Relaxed structures from a DFT study of an O vacancy holding one H in amorphous InGaZnO4 (cooled at 3 K/ps)

They can include metastable forms and reference structures, such as a clean host or a free molecule. Learned potentials proposed many of the starting structures, and made any amorphous part.

A periodic cell (24 Ga, 24 In, 96 O and 24 Zn atoms), relaxed in r2SCAN:
168
Lattice="12.9457 0 0 0 12.9457 0 0 0 12.9457" pbc="T T T"
Zn 1.192 2.586 0.056
O 8.008 3.018 0.064
O 2.243 6.329 0.1
Zn 3.347 7.897 0.106
In 11.183 8.407 0.119
O 8.204 12.925 0.13
O 5.556 1.185 0.189
O 5.241 7.84 0.353
O 12.368 6.622 0.542
Ga 4.61 12.525 0.64
O 9.496 7.484 0.781
O 5.186 4.401 0.873
Ga 11.915 4.78 0.912
In 2.249 10.501 0.901
Ga 9.784 0.573 0.976
Zn 12.339 11.495 0.985
Zn 7.221 1.649 1.295
O 12.373 9.542 1.365
O 7.642 10.072 1.396
Ga 9.261 3.698 1.462
In 6.354 5.99 1.508
In 4.326 2.513 1.611
Zn 5.805 9.352 1.622
O 4.374 10.825 1.551
O 10.843 12.322 1.82
O 0.944 2.002 1.874
In 1.105 6.793 1.948
O 2.366 8.604 1.897
Ga 8.639 8.605 1.914
O 3.788 0.517 2.084
O 0.477 4.837 2.144
O 1.126 11.736 2.061
O 7.985 4.792 2.177
O 9.094 1.81 2.265
O 10.865 4.109 2.337
O 7.094 7.731 2.379
Zn 1.923 0.527 2.547
O 6.104 2.18 2.796
Ga 1.181 3.407 3.009
O 3.081 3.507 3.093
O 2.96 6.31 3.053
Ga 11.892 9.19 3.096
O 9.964 9.098 3.186
O 12.77 7.622 3.428
Ga 3.243 8.093 3.486
O 4.883 8.899 3.515
O 5.658 5.707 3.595
Zn 4.502 10.901 3.58
Zn 11.016 12.161 3.681
Ga 3.942 4.979 3.837
Zn 1.042 11.332 4.025
Ga 5.858 0.918 4.076
O 12.207 10.673 4.117
Zn 11.313 4.334 4.207
In 7.71 4.73 4.173
O 5.916 12.037 4.156
Zn 9.259 1.698 4.266
In 6.473 7.68 4.383
O 1.304 0.323 4.544
O 0.093 3.338 4.525
O 8.416 6.649 4.629
O 2.883 10.957 4.724
Ga 9.303 9.671 4.817
O 9.452 3.56 4.948
O 9.448 11.529 4.932
O 11.034 0.732 5.014
O 4.324 1.35 5.028
O 2.32 8.02 5.034
O 7.476 9.504 5.018
O 7.518 1.045 5.105
O 11.37 5.94 5.401
In 0.353 7.09 5.357
Zn 7.386 11.818 5.4
O 3.926 4.512 5.633
In 0.097 1.642 5.657
O 6.779 4.125 5.836
Ga 9.762 6.767 5.852
In 2.984 12.841 5.857
Ga 3.839 2.76 6.146
O 9.952 8.604 6.174
Ga 10.342 12.453 6.324
O 6.01 7.367 6.378
O 0.193 8.843 6.444
In 2.143 9.575 6.383
Zn 6.904 2.289 6.457
O 2.3 1.913 6.772
Ga 9.379 3.843 6.821
In 5.513 5.399 6.872
O 0.849 5.737 6.852
In 7.178 9.083 7.088
O 1.777 11.51 7.147
O 9.139 5.64 7.222
O 11.408 11.245 7.171
O 7.747 11.27 7.235
O 11.146 3.593 7.293
O 5.207 2.533 7.44
Zn 11.97 5.335 7.418
In 11.497 9.166 7.613
O 4.311 12.628 7.589
O 9.836 0.641 7.657
O 12.829 1.104 7.7
O 8.197 2.813 7.811
O 2.964 8.342 7.893
O 5.528 9.85 8.063
O 11.445 7.101 8.17
Zn 11.136 1.98 8.338
O 3.901 5.557 8.285
In 2.044 6.437 8.308
Zn 6.169 11.627 8.313
In 0.008 11.983 8.367
Ga 4.836 1.175 8.616
O 7.963 8.135 8.716
Zn 3.021 11.684 8.695
In 1.624 1.903 8.848
O 6.483 5.234 8.839
Ga 4.375 8.81 8.964
In 8.378 6.086 9.115
O 0.222 10.091 9.33
In 9.221 12.595 9.327
O 6.185 0.222 9.428
O 1.077 3.767 9.433
Ga 7.573 2.971 9.515
O 10.457 9.329 9.486
O 1.617 12.724 9.623
O 3.519 1.747 9.724
Ga 4.945 5.74 9.757
O 3.47 10.22 9.822
Ga 11.22 7.287 9.972
O 11.312 12.435 9.989
Ga 8.695 9.147 10.084
O 11.321 2.584 10.203
O 1.824 7.222 10.197
O 5.112 7.58 10.235
O 8.642 4.284 10.264
Zn 1.684 9.187 10.295
O 8.292 11.069 10.288
O 8.516 1.404 10.372
O 12.084 5.644 10.385
Ga 12.6 3.879 10.544
O 6.165 2.687 10.711
O 9.495 7.067 10.655
In 11.699 10.474 10.85
Zn 4.089 2.887 11.098
O 4.533 4.816 11.227
Zn 11.829 0.87 11.278
O 12.257 8.249 11.258
In 6.732 0.635 11.442
In 9.646 2.932 11.548
O 7.517 8.944 11.537
Zn 4.207 10.747 11.501
Ga 1.515 12.673 11.5
O 0.732 1.365 11.576
In 0.608 6.424 11.683
Ga 6.268 7.664 11.755
O 2.681 9.429 12.121
Zn 6.461 4.086 12.169
O 0.235 11.46 12.153
O 5.781 11.634 12.177
O 7.085 6.045 12.302
Zn 9.083 6.136 12.349
O 10.206 10.187 12.322
O 0.075 4.11 12.384
O 3.036 12.188 12.437
In 8.082 10.848 12.478
O 10.722 1.527 12.702
O 3.111 2.971 12.814
O 10.186 4.584 12.874
Zn 3.491 4.915 12.909

A periodic cell (24 Ga, 1 H, 24 In, 95 O and 24 Zn atoms, charge +1), relaxed in r2SCAN:
168
Lattice="12.9457 0 0 0 12.9457 0 0 0 12.9457" pbc="T T T"
O 2.952 2.981 0.015
O 2.299 6.304 0.096
Zn 1.062 2.489 0.172
Zn 3.405 7.874 0.186
In 11.238 8.384 0.165
O 8.232 0.031 0.395
O 5.26 7.854 0.439
O 12.485 6.631 0.481
Ga 4.585 12.507 0.613
O 9.561 7.434 0.829
In 2.287 10.405 0.799
Ga 12.029 4.827 0.905
Ga 9.894 0.607 1.021
O 5.104 4.429 0.964
Zn 12.396 11.408 1.009
Zn 7.366 1.697 1.318
O 12.398 9.48 1.459
O 7.706 10.034 1.474
O 4.357 10.782 1.536
In 4.302 2.493 1.632
Ga 9.447 3.792 1.635
In 6.33 5.981 1.577
Zn 5.851 9.381 1.663
O 10.979 12.376 1.849
O 0.9 1.936 2.002
In 1.161 6.795 1.959
O 2.432 8.587 1.97
Ga 8.696 8.556 1.963
O 1.214 11.675 2.013
O 3.826 0.47 2.079
O 0.613 4.809 2.091
O 7.909 4.609 2.166
O 9.238 1.965 2.252
O 10.979 4.392 2.41
O 7.151 7.68 2.433
Zn 1.955 0.476 2.556
O 6.116 2.034 2.679
Ga 1.221 3.397 3.044
O 3.114 3.459 3.164
O 2.948 6.304 3.17
Ga 11.955 9.114 3.2
O 10.015 9.037 3.262
O 12.917 7.591 3.552
Ga 3.278 8.084 3.578
O 4.924 8.89 3.551
Zn 4.491 10.887 3.555
O 5.668 5.7 3.657
Zn 11.079 12.126 3.704
Ga 3.949 4.955 3.876
Ga 5.878 0.864 4.046
Zn 1.094 11.312 3.981
In 7.715 4.743 4.198
O 12.264 10.65 4.152
O 5.915 11.993 4.19
Zn 9.321 1.718 4.299
Zn 11.398 4.399 4.297
In 6.501 7.693 4.431
O 1.346 0.289 4.568
O 0.139 3.371 4.569
O 8.444 6.646 4.652
O 2.905 10.941 4.749
O 9.483 3.599 4.926
Ga 9.326 9.656 4.865
O 11.064 0.731 5.011
O 4.362 1.347 5.006
O 9.471 11.516 4.963
O 7.55 1.053 5.05
O 7.497 9.504 5.105
O 2.485 7.984 5.22
Zn 7.416 11.808 5.403
O 11.425 5.981 5.485
In 0.51 7.022 5.502
In 0.152 1.64 5.658
O 3.902 4.486 5.678
O 6.753 4.129 5.849
Ga 9.789 6.78 5.883
In 3.04 12.837 5.875
Ga 3.873 2.717 6.172
O 9.957 8.605 6.237
Ga 10.396 12.451 6.326
Zn 6.907 2.268 6.423
O 5.97 7.379 6.426
In 2.107 9.627 6.403
O 0.203 8.831 6.469
O 2.298 1.91 6.769
Ga 9.39 3.849 6.804
In 5.443 5.405 6.858
O 0.875 5.724 7.078
O 9.114 5.641 7.222
In 7.121 9.116 7.163
O 11.431 11.224 7.19
O 1.838 11.519 7.207
O 11.147 3.589 7.277
O 7.665 11.33 7.288
Zn 11.947 5.338 7.444
O 5.232 2.502 7.454
H 3.317 7.595 7.532
O 4.36 12.742 7.633
O 9.849 0.607 7.661
O 12.826 1.117 7.712
In 11.512 9.137 7.658
O 8.216 2.815 7.777
O 3.037 8.384 8.028
O 11.365 7.072 8.242
O 5.523 9.856 8.236
Zn 6.066 11.733 8.247
Zn 11.097 1.988 8.341
O 3.839 5.672 8.354
In 0.012 12.001 8.381
Zn 3.096 11.752 8.726
In 1.596 1.9 8.839
O 6.47 5.172 8.829
O 7.906 8.146 8.786
Ga 4.92 1.314 8.876
In 1.759 5.782 8.942
In 8.434 6.147 9.118
Ga 7.281 3.398 9.239
Ga 4.418 8.85 9.218
O 0.206 10.105 9.333
In 9.265 12.507 9.321
O 0.955 3.769 9.455
O 10.429 9.324 9.515
O 1.63 12.703 9.643
O 3.415 1.843 9.774
Ga 4.912 5.645 9.817
O 5.657 12.749 9.865
Ga 11.187 7.284 10.044
O 3.497 10.289 10.009
O 11.366 12.428 9.996
O 6.051 2.382 10.093
O 11.258 2.615 10.194
O 8.543 4.313 10.234
Ga 8.667 9.146 10.162
O 8.583 1.162 10.438
O 5.077 7.487 10.365
O 8.355 11.034 10.383
Zn 1.587 9.699 10.547
O 12.053 5.695 10.564
Ga 12.491 3.922 10.655
O 9.458 7.09 10.732
In 11.632 10.488 10.873
Zn 4.694 11.435 11.037
O 4.661 4.578 11.25
O 12.257 8.303 11.247
Zn 11.793 0.923 11.259
Zn 4.05 2.481 11.431
In 6.829 0.801 11.509
In 9.475 2.849 11.475
Ga 1.527 12.641 11.517
O 0.711 1.295 11.638
In 0.808 6.712 11.559
O 7.484 8.973 11.615
Ga 6.288 7.662 11.85
O 0.333 11.321 12.138
O 2.137 8.975 12.184
Zn 6.342 4.127 12.255
O 3.102 12.042 12.328
O 7.071 6.04 12.392
Zn 9.07 6.097 12.406
O 10.25 10.203 12.432
O 5.992 11.744 12.409
O 12.881 3.923 12.461
O 7.611 2.747 12.626
In 8.11 10.911 12.585
O 10.69 1.568 12.677
O 5.151 1.304 12.771
O 10.029 4.452 12.916
Zn 3.45 4.848 12.875

A periodic cell (24 Ga, 1 H, 24 In, 95 O and 24 Zn atoms, charge +1), relaxed in HSE06:
168
Lattice="12.9457 0 0 0 12.9457 0 0 0 12.9457" pbc="T T T"
O 2.961 3 0.01
O 2.29 6.306 0.097
Zn 1.075 2.507 0.175
Zn 3.396 7.871 0.201
In 11.252 8.387 0.157
O 8.247 0.011 0.401
O 5.259 7.862 0.433
O 12.492 6.629 0.492
Ga 4.583 12.523 0.6
O 9.576 7.449 0.813
In 2.328 10.414 0.825
Ga 12.042 4.831 0.92
Ga 9.899 0.601 1.024
O 5.113 4.442 0.964
Zn 12.406 11.394 1.014
Zn 7.375 1.675 1.308
O 7.709 10.011 1.44
O 12.378 9.47 1.468
O 4.368 10.799 1.54
In 4.302 2.501 1.616
Ga 9.447 3.788 1.635
In 6.352 5.971 1.586
Zn 5.85 9.378 1.655
O 10.997 12.39 1.854
O 3.81 0.491 2.044
O 0.912 1.952 2.006
In 1.165 6.797 1.972
O 2.432 8.585 1.988
Ga 8.702 8.551 1.955
O 1.227 11.663 2.013
O 0.611 4.82 2.116
O 9.239 1.964 2.248
O 7.918 4.604 2.192
O 10.979 4.387 2.403
O 7.166 7.666 2.433
Zn 1.947 0.477 2.548
O 6.101 2.003 2.65
Ga 1.232 3.402 3.052
O 3.124 3.47 3.153
O 2.944 6.307 3.193
Ga 11.948 9.102 3.204
O 10.008 9.033 3.262
O 12.925 7.591 3.565
Ga 3.278 8.082 3.591
O 4.926 8.881 3.55
Zn 4.497 10.877 3.571
O 5.672 5.703 3.652
Zn 11.07 12.106 3.708
Ga 3.956 4.958 3.874
Ga 5.873 0.862 4.038
Zn 1.097 11.307 3.979
O 12.268 10.638 4.145
In 7.727 4.755 4.214
O 5.928 11.994 4.16
Zn 9.312 1.724 4.298
Zn 11.411 4.399 4.292
In 6.507 7.686 4.422
O 1.345 0.281 4.572
O 0.14 3.343 4.569
O 8.45 6.643 4.667
O 2.908 10.943 4.769
O 9.48 3.601 4.936
Ga 9.327 9.641 4.871
O 11.057 0.713 5.026
O 7.537 1.065 5.037
O 4.357 1.327 5.002
O 9.474 11.498 4.979
O 7.506 9.47 5.108
O 2.475 8.005 5.225
Zn 7.412 11.797 5.38
O 11.434 5.979 5.483
In 0.513 7.042 5.517
In 0.14 1.614 5.641
O 3.914 4.472 5.671
O 6.746 4.15 5.847
Ga 9.803 6.779 5.886
In 3.028 12.835 5.881
Ga 3.878 2.704 6.161
O 9.998 8.596 6.218
Ga 10.394 12.437 6.342
Zn 6.913 2.286 6.415
O 5.961 7.372 6.405
In 2.106 9.629 6.418
O 0.212 8.836 6.491
O 2.303 1.905 6.759
Ga 9.399 3.858 6.81
In 5.431 5.413 6.85
O 0.883 5.741 7.083
O 9.133 5.647 7.231
In 7.085 9.113 7.157
O 11.438 11.22 7.207
O 7.605 11.298 7.248
O 1.825 11.515 7.209
O 11.145 3.595 7.291
O 5.232 2.482 7.437
Zn 11.955 5.343 7.439
H 3.303 7.592 7.558
O 4.335 12.739 7.632
O 9.851 0.582 7.686
O 12.832 1.111 7.694
In 11.513 9.136 7.661
O 8.218 2.829 7.77
O 3.033 8.392 8.033
O 11.388 7.082 8.246
Zn 6.033 11.719 8.232
Zn 11.107 1.987 8.338
O 5.511 9.836 8.254
O 3.835 5.681 8.354
In 0.01 12.003 8.392
Zn 3.07 11.758 8.731
In 1.6 1.905 8.808
O 6.465 5.181 8.816
O 7.929 8.15 8.751
Ga 4.911 1.313 8.866
In 1.757 5.764 8.945
In 8.425 6.149 9.108
Ga 7.274 3.405 9.226
Ga 4.398 8.853 9.238
O 0.205 10.124 9.357
In 9.296 12.533 9.376
O 0.944 3.751 9.453
O 10.442 9.312 9.522
O 1.613 12.728 9.645
O 3.407 1.855 9.752
Ga 4.914 5.655 9.81
O 5.649 12.754 9.85
Ga 11.19 7.282 10.042
O 3.489 10.299 10.011
O 11.373 12.432 10.015
O 6.049 2.382 10.069
Ga 8.67 9.149 10.138
O 11.246 2.614 10.202
O 8.524 4.314 10.229
O 5.079 7.489 10.367
O 8.383 11.036 10.379
O 8.568 1.167 10.456
O 12.041 5.682 10.563
Zn 1.577 9.71 10.585
Ga 12.483 3.914 10.657
O 9.457 7.076 10.707
In 11.63 10.488 10.872
Zn 4.687 11.455 11.036
O 4.67 4.586 11.238
Zn 11.797 0.938 11.28
O 12.269 8.282 11.251
Zn 4.039 2.493 11.414
In 6.808 0.813 11.495
In 9.456 2.854 11.479
Ga 1.517 12.637 11.521
In 0.789 6.665 11.563
O 7.481 8.977 11.582
O 0.706 1.282 11.68
Ga 6.291 7.669 11.856
O 0.318 11.324 12.129
O 2.175 9.024 12.216
Zn 6.347 4.14 12.259
O 3.099 12.051 12.325
O 7.073 6.053 12.407
Zn 9.075 6.105 12.399
O 10.259 10.195 12.422
O 5.996 11.765 12.403
O 12.878 3.935 12.464
O 7.599 2.739 12.62
In 8.115 10.909 12.571
O 5.141 1.313 12.746
O 10.662 1.572 12.674
O 10.006 4.444 12.916
Zn 3.466 4.862 12.865

A periodic cell (24 Ga, 1 H, 24 In, 95 O and 24 Zn atoms, charge +1), relaxed in r2SCAN:
168
Lattice="12.9457 0 0 0 12.9457 0 0 0 12.9457" pbc="T T T"
O 2.951 2.969 0.006
O 2.321 6.291 0.053
Zn 3.418 7.885 0.108
Zn 1.073 2.428 0.203
In 11.24 8.37 0.172
O 8.271 0.034 0.413
O 5.266 7.853 0.407
O 12.516 6.625 0.465
Ga 4.584 12.483 0.628
In 2.235 10.372 0.696
O 9.567 7.413 0.827
O 5.119 4.406 0.949
Ga 12.065 4.84 0.939
Ga 9.927 0.617 1.037
Zn 12.411 11.42 1.051
Zn 7.395 1.693 1.33
O 12.414 9.475 1.441
O 7.718 10.024 1.478
O 4.35 10.761 1.512
In 4.312 2.478 1.632
Ga 9.468 3.801 1.638
In 6.341 5.961 1.562
Zn 5.852 9.379 1.636
In 1.198 6.789 1.929
O 2.45 8.578 1.905
O 11.003 12.392 1.881
O 0.925 1.911 2.037
Ga 8.705 8.542 1.959
O 1.25 11.62 2.032
O 3.838 0.462 2.086
O 0.64 4.809 2.119
O 7.921 4.597 2.169
O 9.266 1.976 2.261
O 10.993 4.412 2.42
O 7.16 7.661 2.405
Zn 1.965 0.424 2.57
O 6.13 2.022 2.675
Ga 1.248 3.386 3.058
O 3.136 3.464 3.157
O 2.968 6.317 3.159
O 10.032 9.032 3.247
Ga 11.968 9.111 3.179
O 12.932 7.586 3.512
Ga 3.287 8.106 3.548
O 4.943 8.885 3.521
Zn 4.493 10.882 3.53
O 5.683 5.692 3.643
Zn 11.111 12.118 3.731
Ga 3.961 4.963 3.874
Ga 5.9 0.856 4.048
Zn 1.141 11.235 4.005
O 12.284 10.631 4.149
In 7.735 4.745 4.205
O 5.926 11.984 4.173
Zn 9.334 1.723 4.308
Zn 11.426 4.395 4.305
In 6.52 7.689 4.399
O 1.361 0.24 4.577
O 0.159 3.354 4.581
O 8.486 6.645 4.619
O 2.946 10.905 4.774
O 9.518 3.601 4.944
Ga 9.354 9.649 4.856
O 11.078 0.73 5.031
O 7.569 1.051 5.049
O 4.38 1.33 5.004
O 9.484 11.511 4.967
O 7.525 9.496 5.073
O 2.503 8.005 5.198
Zn 7.415 11.761 5.385
O 11.457 5.978 5.489
In 0.525 7.054 5.454
In 0.172 1.602 5.638
O 3.909 4.474 5.671
O 6.755 4.136 5.845
Ga 9.815 6.779 5.865
In 3.074 12.796 5.865
Ga 3.902 2.704 6.166
O 9.987 8.599 6.228
Ga 10.392 12.446 6.336
Zn 6.94 2.28 6.416
O 6.046 7.351 6.391
O 0.237 8.831 6.485
In 2.188 9.551 6.519
O 2.317 1.889 6.748
Ga 9.442 3.868 6.82
In 5.437 5.42 6.849
O 0.927 5.806 7.07
In 7.123 9.098 7.135
O 9.137 5.658 7.218
O 11.441 11.22 7.179
O 1.875 11.5 7.222
O 11.198 3.617 7.324
O 7.644 11.284 7.276
O 5.26 2.496 7.45
Zn 12.017 5.368 7.451
O 4.369 12.756 7.642
O 9.865 0.593 7.688
O 12.845 1.1 7.716
In 11.532 9.137 7.666
O 8.257 2.823 7.766
O 5.38 9.812 8.008
Zn 6.034 11.682 8.218
Zn 11.107 1.981 8.338
O 11.399 7.077 8.253
O 3.89 5.705 8.351
O 2.721 8.505 8.399
In 0.032 11.958 8.369
In 1.94 6.475 8.732
Zn 3.146 11.711 8.736
In 1.656 1.742 8.783
O 6.496 5.158 8.823
O 7.884 8.166 8.799
Ga 4.965 1.311 8.877
In 8.429 6.157 9.106
Ga 4.405 8.819 9.148
Ga 7.313 3.395 9.229
O 0.202 10.072 9.316
In 9.317 12.488 9.361
O 10.432 9.347 9.516
O 1.046 3.593 9.672
O 1.656 12.654 9.651
O 3.445 1.877 9.756
Ga 4.946 5.64 9.816
O 5.714 12.743 9.845
Ga 11.199 7.253 10.049
O 3.659 10.33 10.041
O 11.413 12.403 10.014
O 6.089 2.379 10.095
O 11.285 2.608 10.196
H 1.844 3.826 10.168
O 8.576 4.305 10.226
Ga 8.682 9.171 10.155
Zn 1.788 9.468 10.201
O 5.118 7.492 10.332
O 8.336 11.045 10.392
O 8.62 1.151 10.451
O 12.16 5.691 10.534
O 9.479 7.049 10.718
Ga 12.432 3.923 10.757
In 11.713 10.451 10.896
Zn 4.796 11.43 11.068
O 4.656 4.561 11.233
O 12.228 8.286 11.249
Zn 11.82 0.9 11.274
In 6.86 0.792 11.517
Zn 4.079 2.427 11.453
In 9.476 2.836 11.484
In 0.871 6.809 11.517
Ga 1.541 12.585 11.526
O 7.531 8.96 11.627
O 0.735 1.244 11.668
Ga 6.31 7.665 11.829
O 2.117 8.912 12.039
Zn 6.346 4.111 12.234
O 0.351 11.306 12.209
O 3.12 12.021 12.337
O 7.072 6.026 12.372
Zn 9.068 6.082 12.399
O 10.273 10.201 12.428
O 6.046 11.765 12.445
O 12.875 3.869 12.524
O 7.613 2.731 12.625
In 8.157 10.909 12.603
O 10.715 1.567 12.678
O 5.151 1.289 12.763
O 10.036 4.443 12.909
Zn 3.47 4.832 12.876

A periodic cell (24 Ga, 1 H, 24 In, 95 O and 24 Zn atoms, charge +1), relaxed in HSE06:
168
Lattice="12.9457 0 0 0 12.9457 0 0 0 12.9457" pbc="T T T"
O 2.958 2.987 0.002
O 2.315 6.291 0.056
Zn 3.413 7.881 0.126
Zn 1.085 2.439 0.207
In 11.25 8.373 0.169
O 8.283 0.01 0.424
O 5.267 7.87 0.396
O 12.529 6.628 0.482
Ga 4.578 12.494 0.614
In 2.264 10.378 0.71
O 9.58 7.426 0.812
Ga 9.929 0.608 1.042
O 5.129 4.417 0.951
Ga 12.091 4.847 0.964
Zn 12.416 11.406 1.057
Zn 7.404 1.668 1.322
O 7.718 10 1.444
O 12.393 9.466 1.452
O 4.349 10.773 1.51
In 4.313 2.483 1.616
Ga 9.472 3.798 1.64
In 6.367 5.945 1.573
Zn 5.848 9.381 1.626
In 1.206 6.795 1.944
O 2.452 8.577 1.919
O 11.02 12.405 1.89
O 0.939 1.926 2.044
Ga 8.709 8.537 1.951
O 1.261 11.608 2.03
O 3.821 0.479 2.05
O 7.933 4.589 2.2
O 0.646 4.822 2.151
O 9.268 1.976 2.257
O 10.997 4.411 2.413
O 7.176 7.643 2.406
Zn 1.958 0.423 2.563
O 6.114 1.99 2.644
Ga 1.262 3.389 3.07
O 3.15 3.475 3.147
O 2.967 6.324 3.184
O 10.025 9.027 3.249
Ga 11.959 9.1 3.185
O 12.938 7.589 3.524
O 4.947 8.881 3.517
Zn 4.495 10.879 3.538
O 5.688 5.695 3.638
Ga 3.291 8.109 3.56
Zn 11.101 12.1 3.738
Ga 3.971 4.966 3.872
Ga 5.899 0.854 4.04
Zn 1.144 11.233 4.003
O 12.287 10.62 4.144
O 5.94 11.986 4.14
In 7.749 4.759 4.224
Zn 9.326 1.729 4.307
Zn 11.44 4.395 4.302
In 6.527 7.685 4.389
O 1.359 0.234 4.58
O 0.161 3.326 4.582
O 8.492 6.644 4.639
O 2.951 10.916 4.788
Ga 9.357 9.633 4.865
O 11.072 0.713 5.048
O 7.558 1.067 5.035
O 4.376 1.312 4.999
O 9.519 3.604 4.955
O 9.488 11.493 4.985
O 7.535 9.466 5.076
O 2.491 8.038 5.198
Zn 7.41 11.741 5.36
O 11.469 5.977 5.489
In 0.527 7.08 5.465
In 0.16 1.578 5.624
O 3.923 4.462 5.665
O 6.751 4.158 5.846
Ga 9.831 6.776 5.872
In 3.062 12.796 5.869
Ga 3.907 2.692 6.155
O 10.028 8.59 6.215
Zn 6.947 2.3 6.408
O 6.031 7.348 6.367
Ga 10.391 12.433 6.355
O 0.241 8.839 6.505
In 2.182 9.558 6.534
O 2.322 1.885 6.738
Ga 9.457 3.876 6.828
In 5.427 5.429 6.841
O 0.943 5.833 7.067
In 7.086 9.092 7.128
O 9.161 5.662 7.231
O 11.446 11.216 7.198
O 7.59 11.254 7.239
O 1.862 11.497 7.225
O 11.201 3.622 7.337
O 5.261 2.477 7.432
Zn 12.036 5.371 7.446
O 4.346 12.755 7.638
O 9.872 0.57 7.714
O 12.852 1.093 7.701
In 11.535 9.135 7.674
O 8.262 2.836 7.759
O 5.364 9.793 8.02
Zn 6.005 11.673 8.2
Zn 11.12 1.982 8.34
O 3.893 5.72 8.35
O 11.434 7.083 8.264
O 2.717 8.509 8.402
In 0.029 11.959 8.38
In 1.947 6.493 8.729
Zn 3.126 11.718 8.739
In 1.66 1.743 8.757
O 6.494 5.167 8.811
O 7.905 8.168 8.766
Ga 4.957 1.311 8.865
In 8.421 6.156 9.099
Ga 7.306 3.4 9.215
Ga 4.39 8.821 9.164
O 0.203 10.089 9.338
In 9.347 12.513 9.412
O 10.444 9.333 9.524
O 3.437 1.887 9.733
O 1.013 3.558 9.671
O 1.641 12.675 9.652
Ga 4.95 5.65 9.809
O 5.701 12.746 9.829
O 3.65 10.336 10.041
O 11.42 12.405 10.033
O 6.086 2.376 10.068
H 1.816 3.848 10.116
Ga 11.207 7.245 10.053
Ga 8.683 9.177 10.128
O 11.268 2.612 10.209
O 8.553 4.303 10.224
Zn 1.782 9.474 10.23
O 5.124 7.495 10.332
O 8.363 11.048 10.386
O 8.6 1.151 10.469
O 12.17 5.687 10.553
O 9.483 7.024 10.694
Ga 12.418 3.918 10.774
In 11.71 10.448 10.899
Zn 4.786 11.451 11.063
O 4.665 4.569 11.221
Zn 11.824 0.916 11.295
O 12.232 8.274 11.257
Zn 4.063 2.437 11.435
In 6.834 0.803 11.503
In 9.452 2.834 11.491
In 0.87 6.801 11.523
Ga 1.528 12.576 11.528
O 7.532 8.962 11.592
O 0.732 1.228 11.706
Ga 6.315 7.673 11.834
O 2.129 8.937 12.068
Zn 6.349 4.122 12.236
O 0.336 11.307 12.203
O 3.112 12.018 12.331
O 7.071 6.038 12.389
Zn 9.071 6.086 12.392
O 10.28 10.197 12.423
O 6.047 11.783 12.438
O 12.855 3.865 12.541
O 7.591 2.714 12.617
In 8.163 10.907 12.59
O 5.133 1.291 12.733
O 10.683 1.563 12.674
O 9.997 4.429 12.907
Zn 3.487 4.844 12.865
